Relaxed structures from a DFT study of interstitial Co at the Lomer edge dislocation in Ge (Fd-3m)

They can include metastable forms and reference structures, such as a clean host or a free molecule. Learned potentials proposed many of the starting structures, and made any amorphous part.

The defect in the dipole's cell (CoGe560, charge +1, net moment 2 μB), relaxed in r2SCAN:
561
Lattice="19.962 -20.1924 -2.0262 19.9653 20.1924 1.9898 0 0 16.0607" pbc="T T T"
Ge 20.053 -18.03 -0.016
Ge 22.159 -16.587 -0.021
Ge 18.174 -16.547 -0.017
Ge 20.487 -12.27 -0.018
Ge 24.5 -12.269 -0.021
Ge 16.586 -12.209 -0.013
Ge 12.659 -12.089 -0.013
Ge 10.645 -10.765 -0.011
Ge 14.661 -10.764 -0.013
Ge 18.558 -10.791 -0.015
Ge 22.497 -10.82 -0.021
Ge 26.568 -10.848 -0.023
Ge 8.65 -6.775 -0.008
Ge 12.642 -6.772 -0.012
Ge 16.516 -6.609 -0.014
Ge 20.389 -6.492 -0.019
Ge 24.418 -6.454 -0.023
Ge 28.544 -6.314 -0.024
Ge 32.651 -6.308 -0.031
Ge 10.645 -5.475 -0.01
Ge 6.787 -5.266 -0.007
Ge 14.506 -5.265 -0.012
Ge 18.351 -5.057 -0.017
Ge 22.328 -5.034 -0.02
Ge 26.389 -4.958 -0.023
Ge 34.826 -4.972 0.001
Ge 30.593 -4.783 -0.019
Ge 9.402 -1.311 -0.009
Ge 11.893 -1.311 -0.01
Ge 5.644 -0.821 -0.004
Ge 15.651 -0.821 -0.015
Ge 1.615 -0.744 0
Ge 19.681 -0.746 -0.017
Ge 23.719 -0.693 -0.02
Ge 37.494 -0.673 -0.034
Ge 27.82 -0.553 -0.022
Ge 33.391 -0.549 -0.023
Ge 19.692 -19.44 1.99
Ge 22.336 -15.154 1.987
Ge 18.355 -15.13 1.991
Ge 20.395 -13.697 1.988
Ge 24.426 -13.737 1.984
Ge 16.517 -13.581 1.994
Ge 10.647 -9.43 1.998
Ge 14.661 -9.425 1.994
Ge 18.557 -9.397 1.992
Ge 22.495 -9.368 1.986
Ge 26.566 -9.344 1.983
Ge 30.607 -9.333 1.979
Ge 8.634 -8.105 2
Ge 12.657 -8.103 1.996
Ge 16.585 -7.979 1.994
Ge 20.485 -7.918 1.989
Ge 24.496 -7.92 1.985
Ge 28.578 -7.829 1.983
Ge 10.646 -4.174 1.998
Ge 6.875 -3.905 2
Ge 14.42 -3.904 1.996
Ge 18.168 -3.64 1.99
Ge 22.148 -3.6 1.987
Ge 26.26 -3.495 1.983
Ge 34.956 -3.479 1.986
Ge 30.599 -3.237 1.981
Ge 8.875 -2.598 1.998
Ge 12.418 -2.6 1.998
Ge 5.199 -2.218 2.003
Ge 16.095 -2.217 1.992
Ge 20.044 -2.153 1.99
Ge 24.062 -2.111 1.987
Ge 37.16 -2.107 1.97
Ge 28.228 -1.969 1.984
Ge 32.973 -1.971 1.979
Ge 8.279 1.973 2.002
Ge 13.017 1.971 1.995
Ge 4.112 2.115 2.006
Ge 17.184 2.114 1.991
Ge 21.204 2.157 1.988
Ge 25.153 2.221 1.986
Ge 36.064 2.227 1.981
Ge 28.835 2.602 1.981
Ge 32.382 2.6 1.982
Ge 10.647 3.241 1.998
Ge 6.309 3.498 2.002
Ge 14.986 3.497 1.995
Ge 19.099 3.603 1.991
Ge 23.08 3.643 1.988
Ge 26.831 3.905 1.982
Ge 34.382 3.907 1.978
Ge 30.608 4.174 1.979
Ge 8.62 7.828 2.001
Ge 12.672 7.828 1.997
Ge 16.755 7.922 1.993
Ge 20.768 7.922 1.989
Ge 24.669 7.981 1.984
Ge 28.599 8.103 1.982
Ge 10.645 9.334 2
Ge 14.685 9.345 1.996
Ge 18.756 9.371 1.992
Ge 22.697 9.401 1.986
Ge 26.594 9.426 1.983
Ge 24.742 13.583 1.984
Ge 16.844 13.737 1.991
Ge 20.867 13.705 1.987
Ge 22.907 15.135 1.988
Ge 18.927 15.166 1.99
Ge 20.053 -18.03 3.996
Ge 22.159 -16.587 3.994
Ge 18.174 -16.548 3.998
Ge 20.488 -12.27 3.997
Ge 24.501 -12.268 3.99
Ge 16.586 -12.209 4
Ge 12.659 -12.089 4.004
Ge 10.645 -10.765 4.006
Ge 14.661 -10.764 4.002
Ge 18.558 -10.792 3.999
Ge 22.497 -10.82 3.993
Ge 26.568 -10.847 3.989
Ge 8.65 -6.775 4.007
Ge 12.642 -6.772 4.004
Ge 16.516 -6.609 4.001
Ge 20.39 -6.491 3.996
Ge 24.421 -6.453 3.992
Ge 28.552 -6.307 3.988
Ge 32.658 -6.303 3.985
Ge 10.645 -5.475 4.006
Ge 6.787 -5.266 4.007
Ge 14.506 -5.265 4.003
Ge 18.351 -5.057 3.998
Ge 22.329 -5.034 3.995
Ge 26.393 -4.957 3.99
Ge 34.82 -4.958 3.984
Ge 30.603 -4.775 3.987
Ge 9.401 -1.311 4.006
Ge 11.893 -1.311 4.005
Ge 5.643 -0.821 4.011
Ge 15.651 -0.821 4
Ge 1.612 -0.743 4.013
Ge 19.682 -0.746 3.998
Ge 23.72 -0.693 3.994
Ge 37.501 -0.684 3.979
Ge 27.823 -0.553 3.991
Ge 33.388 -0.55 3.983
Ge 7.87 0.556 4.009
Ge 13.424 0.556 4.002
Ge 3.768 0.696 4.013
Ge 17.526 0.696 3.998
Ge 21.565 0.749 3.995
Ge 25.595 0.824 3.993
Ge 35.618 0.823 3.982
Ge 29.359 1.311 3.988
Ge 31.851 1.312 3.987
Ge 10.647 4.777 4.006
Ge 6.438 4.96 4.009
Ge 14.856 4.959 4.002
Ge 18.92 5.037 3.998
Ge 22.899 5.06 3.995
Ge 26.747 5.267 3.99
Ge 34.471 5.269 3.985
Ge 30.611 5.475 3.987
Ge 8.596 6.309 4.008
Ge 12.698 6.309 4.005
Ge 16.828 6.455 4.001
Ge 20.86 6.495 3.997
Ge 24.735 6.611 3.992
Ge 28.612 6.772 3.989
Ge 32.606 6.775 3.985
Ge 18.76 10.824 4
Ge 22.698 10.797 3.992
Ge 26.596 10.765 3.991
Ge 14.687 10.85 4.003
Ge 24.672 12.213 3.992
Ge 16.757 12.272 4.003
Ge 20.768 12.277 3.995
Ge 12.672 12.366 4.007
Ge 19.111 16.597 3.999
Ge 23.092 16.553 3.996
Ge 21.216 18.04 3.996
Ge 19.697 -19.437 6.004
Ge 18.356 -15.13 6.005
Ge 22.342 -15.148 5.997
Ge 20.396 -13.697 6.003
Ge 24.43 -13.733 5.996
Ge 16.52 -13.579 6.008
Ge 10.646 -9.428 6.013
Ge 14.661 -9.425 6.009
Ge 18.557 -9.398 6.007
Ge 22.495 -9.369 6.001
Ge 26.565 -9.345 5.996
Ge 30.607 -9.333 5.995
Ge 8.633 -8.104 6.015
Ge 12.657 -8.103 6.011
Ge 16.585 -7.979 6.009
Ge 20.485 -7.919 6.004
Ge 24.496 -7.92 5.998
Ge 28.577 -7.829 5.992
Ge 10.646 -4.174 6.013
Ge 6.875 -3.905 6.015
Ge 14.42 -3.904 6.011
Ge 18.168 -3.64 6.005
Ge 22.148 -3.6 6.002
Ge 26.26 -3.495 5.997
Ge 34.956 -3.479 5.983
Ge 30.599 -3.237 5.993
Ge 8.875 -2.598 6.013
Ge 12.418 -2.6 6.012
Ge 5.199 -2.218 6.018
Ge 16.095 -2.217 6.007
Ge 20.044 -2.153 6.005
Ge 24.062 -2.11 6.002
Ge 37.159 -2.106 5.988
Ge 28.228 -1.969 5.997
Ge 32.972 -1.97 5.988
Ge 8.279 1.972 6.016
Ge 13.017 1.971 6.01
Ge 4.111 2.115 6.02
Ge 17.184 2.114 6.006
Ge 21.204 2.157 6.002
Ge 25.153 2.221 6
Ge 36.063 2.226 5.984
Ge 28.835 2.602 5.994
Ge 32.382 2.6 5.993
Ge 10.647 3.241 6.013
Ge 6.308 3.498 6.016
Ge 14.986 3.497 6.01
Ge 19.099 3.603 6.006
Ge 23.08 3.644 6.003
Ge 26.831 3.905 5.997
Ge 34.383 3.907 5.992
Ge 30.608 4.174 5.995
Ge 8.621 7.83 6.014
Ge 12.673 7.829 6.012
Ge 16.756 7.922 6.009
Ge 20.769 7.922 6.004
Ge 24.669 7.983 5.999
Ge 28.599 8.103 5.996
Ge 10.647 9.337 6.013
Ge 14.686 9.345 6.01
Ge 18.757 9.372 6.007
Ge 22.696 9.403 6.001
Ge 26.594 9.426 5.998
Ge 24.742 13.583 5.999
Ge 16.835 13.743 6.008
Ge 20.866 13.703 6.004
Ge 22.906 15.135 6.002
Ge 18.925 15.161 6.006
Ge 20.072 -18.012 7.997
Ge 22.174 -16.576 8.005
Ge 18.179 -16.547 8.013
Ge 20.488 -12.27 8.011
Ge 24.5 -12.269 8.005
Ge 16.586 -12.209 8.016
Ge 12.659 -12.088 8.018
Ge 10.645 -10.764 8.021
Ge 14.661 -10.764 8.017
Ge 18.558 -10.792 8.014
Ge 22.497 -10.82 8.008
Ge 26.568 -10.848 8.003
Ge 8.65 -6.774 8.022
Ge 12.642 -6.772 8.019
Ge 16.516 -6.609 8.016
Ge 20.389 -6.492 8.011
Ge 24.418 -6.454 8.006
Ge 28.544 -6.314 8
Ge 32.65 -6.308 8.003
Ge 10.645 -5.475 8.02
Ge 6.787 -5.265 8.022
Ge 14.506 -5.265 8.018
Ge 18.351 -5.057 8.013
Ge 22.328 -5.034 8.009
Ge 26.389 -4.958 8.003
Ge 34.827 -4.973 7.966
Ge 30.593 -4.783 7.992
Ge 9.402 -1.311 8.021
Ge 11.893 -1.311 8.02
Ge 5.643 -0.821 8.026
Ge 15.651 -0.821 8.015
Ge 1.614 -0.744 8.026
Ge 19.681 -0.746 8.013
Ge 23.719 -0.693 8.009
Ge 37.493 -0.673 7.991
Ge 27.82 -0.553 8.003
Ge 33.39 -0.549 7.99
Ge 7.871 0.557 8.024
Ge 13.424 0.556 8.017
Ge 3.77 0.698 8.028
Ge 17.526 0.696 8.013
Ge 21.564 0.749 8.01
Ge 25.593 0.824 8.007
Ge 35.613 0.829 7.989
Ge 29.356 1.311 8.002
Ge 31.848 1.309 7.996
Ge 10.648 4.777 8.02
Ge 6.44 4.961 8.023
Ge 14.857 4.959 8.017
Ge 18.921 5.037 8.013
Ge 22.899 5.061 8.01
Ge 26.748 5.267 8.004
Ge 34.477 5.267 8
Ge 30.611 5.477 8.001
Ge 8.597 6.31 8.021
Ge 12.698 6.309 8.019
Ge 16.828 6.455 8.016
Ge 20.86 6.495 8.012
Ge 24.736 6.611 8.006
Ge 28.612 6.774 8.004
Ge 32.609 6.773 8.002
Ge 18.761 10.824 8.015
Ge 22.698 10.797 8.009
Ge 26.596 10.765 8.006
Ge 14.687 10.85 8.018
Ge 24.672 12.213 8.007
Ge 16.757 12.272 8.013
Ge 20.768 12.277 8.012
Ge 12.673 12.367 8.016
Ge 19.111 16.597 8.013
Ge 23.092 16.553 8.01
Ge 21.215 18.04 8.009
Ge 19.772 -19.393 10.022
Ge 18.357 -15.13 10.021
Ge 22.342 -15.148 10.017
Ge 20.397 -13.696 10.019
Ge 24.43 -13.733 10.014
Ge 16.52 -13.579 10.024
Ge 10.646 -9.428 10.028
Ge 14.661 -9.424 10.025
Ge 18.557 -9.398 10.022
Ge 22.494 -9.369 10.016
Ge 26.563 -9.346 10.011
Ge 30.601 -9.339 10.008
Ge 8.633 -8.104 10.03
Ge 12.657 -8.102 10.026
Ge 16.585 -7.979 10.024
Ge 20.484 -7.919 10.019
Ge 24.495 -7.92 10.014
Ge 28.574 -7.832 10.008
Ge 10.646 -4.174 10.028
Ge 6.875 -3.905 10.03
Ge 14.42 -3.905 10.026
Ge 18.167 -3.64 10.02
Ge 22.145 -3.601 10.017
Ge 26.249 -3.5 10.012
Ge 34.903 -3.519 9.995
Ge 30.554 -3.266 10.007
Ge 8.875 -2.597 10.028
Ge 12.418 -2.6 10.027
Ge 5.2 -2.217 10.034
Ge 16.095 -2.217 10.023
Ge 20.042 -2.153 10.02
Ge 24.057 -2.11 10.017
Ge 37.178 -2.085 10.015
Ge 28.211 -1.969 10.012
Ge 32.913 -1.99 9.978
Ge 8.283 1.973 10.031
Ge 13.017 1.971 10.025
Ge 4.118 2.117 10.034
Ge 17.185 2.114 10.021
Ge 21.205 2.157 10.018
Ge 25.154 2.222 10.015
Ge 36.071 2.215 9.994
Ge 28.837 2.603 10.009
Ge 32.391 2.608 9.989
Ge 10.649 3.242 10.028
Ge 6.313 3.5 10.031
Ge 14.987 3.497 10.025
Ge 19.099 3.603 10.021
Ge 23.08 3.644 10.018
Ge 26.832 3.906 10.012
Ge 34.396 3.907 10.01
Ge 30.61 4.176 10.009
Ge 8.62 7.828 10.029
Ge 12.672 7.828 10.027
Ge 16.755 7.922 10.024
Ge 20.768 7.922 10.019
Ge 24.669 7.981 10.014
Ge 28.599 8.103 10.012
Ge 10.645 9.334 10.026
Ge 14.684 9.345 10.025
Ge 18.756 9.371 10.022
Ge 22.697 9.401 10.015
Ge 26.594 9.426 10.014
Ge 24.742 13.583 10.014
Ge 16.846 13.736 10.025
Ge 20.867 13.705 10.021
Ge 22.907 15.135 10.017
Ge 18.927 15.166 10.022
Ge 20.073 -18.011 12.045
Ge 22.174 -16.575 12.029
Ge 18.178 -16.547 12.027
Ge 20.488 -12.27 12.027
Ge 24.5 -12.269 12.023
Ge 16.586 -12.209 12.032
Ge 12.659 -12.088 12.034
Ge 10.645 -10.764 12.035
Ge 14.661 -10.764 12.032
Ge 18.558 -10.792 12.03
Ge 22.497 -10.82 12.024
Ge 26.568 -10.848 12.02
Ge 8.649 -6.774 12.038
Ge 12.642 -6.772 12.034
Ge 16.516 -6.609 12.032
Ge 20.387 -6.492 12.026
Ge 24.415 -6.456 12.022
Ge 28.533 -6.32 12.019
Ge 32.618 -6.32 12.016
Ge 10.644 -5.474 12.036
Ge 6.786 -5.265 12.038
Ge 14.505 -5.265 12.034
Ge 18.35 -5.057 12.028
Ge 22.326 -5.034 12.025
Ge 26.383 -4.959 12.021
Ge 34.795 -4.995 12.014
Ge 30.574 -4.788 12.018
Co 35.255 -2.01 12.006
Ge 9.405 -1.311 12.036
Ge 11.895 -1.312 12.035
Ge 5.654 -0.821 12.042
Ge 15.651 -0.821 12.03
Ge 1.641 -0.749 12.043
Ge 19.681 -0.746 12.028
Ge 23.719 -0.694 12.025
Ge 27.817 -0.556 12.022
Ge 33.283 -0.571 12.013
Ge 37.58 -0.632 12.008
Ge 7.877 0.558 12.039
Ge 13.425 0.556 12.032
Ge 3.785 0.701 12.043
Ge 17.526 0.697 12.028
Ge 21.564 0.75 12.025
Ge 25.593 0.826 12.023
Ge 35.631 0.825 12.011
Ge 29.35 1.311 12.018
Ge 31.849 1.367 12.017
Ge 10.648 4.777 12.036
Ge 6.44 4.961 12.039
Ge 14.857 4.959 12.032
Ge 18.921 5.037 12.028
Ge 22.9 5.06 12.025
Ge 26.748 5.267 12.02
Ge 34.475 5.269 12.015
Ge 30.613 5.476 12.018
Ge 8.597 6.31 12.037
Ge 12.698 6.309 12.034
Ge 16.828 6.454 12.031
Ge 20.861 6.495 12.027
Ge 24.736 6.611 12.022
Ge 28.613 6.772 12.02
Ge 32.608 6.775 12.016
Ge 14.684 10.847 12.034
Ge 18.76 10.822 12.031
Ge 22.699 10.794 12.023
Ge 26.596 10.765 12.021
Ge 24.671 12.213 12.022
Ge 16.754 12.269 12.031
Ge 20.769 12.273 12.025
Ge 12.665 12.359 12.031
Ge 19.114 16.591 12.04
Ge 23.093 16.551 12.025
Ge 21.218 18.042 12.024
Ge 19.697 -19.438 14.036
Ge 18.356 -15.129 14.037
Ge 22.342 -15.147 14.038
Ge 20.396 -13.697 14.034
Ge 24.43 -13.732 14.032
Ge 16.52 -13.579 14.04
Ge 10.646 -9.429 14.043
Ge 14.661 -9.425 14.04
Ge 18.556 -9.398 14.038
Ge 22.494 -9.369 14.032
Ge 26.563 -9.346 14.029
Ge 30.601 -9.338 14.027
Ge 8.633 -8.104 14.045
Ge 12.657 -8.103 14.041
Ge 16.585 -7.979 14.039
Ge 20.484 -7.919 14.035
Ge 24.494 -7.92 14.03
Ge 28.573 -7.832 14.029
Ge 10.646 -4.174 14.044
Ge 6.875 -3.905 14.046
Ge 14.42 -3.905 14.042
Ge 18.167 -3.64 14.036
Ge 22.145 -3.601 14.033
Ge 26.249 -3.5 14.029
Ge 34.906 -3.516 14.033
Ge 30.556 -3.264 14.029
Ge 8.875 -2.597 14.043
Ge 12.418 -2.6 14.044
Ge 5.2 -2.217 14.048
Ge 16.095 -2.217 14.038
Ge 20.042 -2.153 14.036
Ge 24.058 -2.11 14.033
Ge 37.177 -2.086 14.004
Ge 28.212 -1.97 14.031
Ge 32.915 -1.986 14.048
Ge 8.283 1.973 14.048
Ge 13.017 1.971 14.04
Ge 17.185 2.114 14.036
Ge 21.205 2.157 14.033
Ge 25.154 2.221 14.032
Ge 36.07 2.214 14.031
Ge 28.836 2.602 14.027
Ge 32.391 2.608 14.046
Ge 10.649 3.242 14.044
Ge 6.313 3.5 14.048
Ge 14.987 3.497 14.04
Ge 19.099 3.603 14.036
Ge 23.08 3.644 14.033
Ge 26.832 3.906 14.027
Ge 34.396 3.907 14.021
Ge 30.61 4.176 14.026
Ge 8.619 7.827 14.045
Ge 12.671 7.827 14.042
Ge 16.756 7.921 14.039
Ge 20.769 7.921 14.034
Ge 24.67 7.981 14.03
Ge 28.599 8.103 14.027
Ge 10.644 9.334 14.044
Ge 14.684 9.343 14.041
Ge 18.757 9.37 14.038
Ge 22.697 9.401 14.031
Ge 26.594 9.426 14.029
Ge 24.742 13.582 14.029
Ge 16.841 13.737 14.038
Ge 20.871 13.696 14.035
Ge 22.906 15.135 14.033
Ge 18.928 15.153 14.037
Ge 4.118 2.117 14.053
Ge 13.424 0.556 16.048
Ge 17.526 0.696 16.044
Ge 21.564 0.749 16.041
Ge 25.593 0.824 16.039
Ge 35.613 0.829 16.036
Ge 29.356 1.311 16.034
Ge 31.848 1.309 16.039
Ge 14.856 4.959 16.048
Ge 18.921 5.037 16.044
Ge 22.9 5.06 16.041
Ge 26.748 5.267 16.035
Ge 34.477 5.267 16.031
Ge 30.611 5.477 16.034
Ge 16.828 6.454 16.047
Ge 20.861 6.495 16.043
Ge 24.736 6.611 16.037
Ge 28.612 6.773 16.035
Ge 32.609 6.772 16.029
Ge 14.684 10.848 16.047
Ge 18.76 10.823 16.044
Ge 22.699 10.794 16.039
Ge 26.596 10.765 16.036
Ge 24.672 12.212 16.037
Ge 16.754 12.27 16.046
Ge 20.769 12.273 16.043
Ge 19.114 16.592 16.034
Ge 23.093 16.551 16.041
Ge 21.219 18.043 16.042
Ge 7.871 0.557 16.055
Ge 3.77 0.698 16.059
Ge 10.648 4.777 16.052
Ge 6.44 4.961 16.056
Ge 8.596 6.31 16.053
Ge 12.698 6.309 16.05
Ge 12.665 12.359 16.053
